Relaxed surfaces of CaBa2O6 (C2/c)

Miller indices refer to the conventional cell with roughly a = 19.8 Å, b = 3.7 Å, c = 7.4 Å, beta = 102.5°. A slab's termination, or an adsorbate's site, needn't be the most stable one. Unless it was free, the lattice is the bulk crystal's, which may come from another functional.

A (100) slab (8 Ba, 4 Ca and 24 O atoms), relaxed in r2SCAN:
36
Lattice="3.7708 0 0 0 7.5028 0 0 0 33.1217" pbc="T T F"
O 1.9 1.666 7.91
O 1.871 5.418 7.91
Ba 3.756 3.543 8.626
Ba 0.015 7.294 8.626
O 1.898 1.664 9.396
O 1.873 5.415 9.396
O 0.415 0.094 11.223
O 3.356 3.845 11.223
Ca 2.326 1.597 11.714
Ca 1.445 5.349 11.714
O 0.423 3.094 12.207
O 3.348 6.846 12.207
O 1.891 1.528 14.053
O 1.88 5.279 14.053
Ba 0.01 3.402 14.836
Ba 3.76 7.154 14.836
O 1.901 1.527 15.533
O 1.87 5.278 15.533
O 3.755 3.402 17.589
O 0.016 7.154 17.589
Ba 1.875 1.526 18.286
Ba 1.896 5.278 18.286
O 3.766 3.401 19.068
O 0.005 7.152 19.068
O 1.463 1.834 20.914
O 2.308 5.586 20.914
Ca 3.331 3.332 21.408
Ca 0.44 7.083 21.408
O 2.301 1.084 21.899
O 1.47 4.835 21.899
O 3.759 3.265 23.725
O 0.012 7.016 23.725
Ba 1.901 1.386 24.496
Ba 1.87 5.137 24.496
O 3.757 3.263 25.212
O 0.014 7.014 25.212
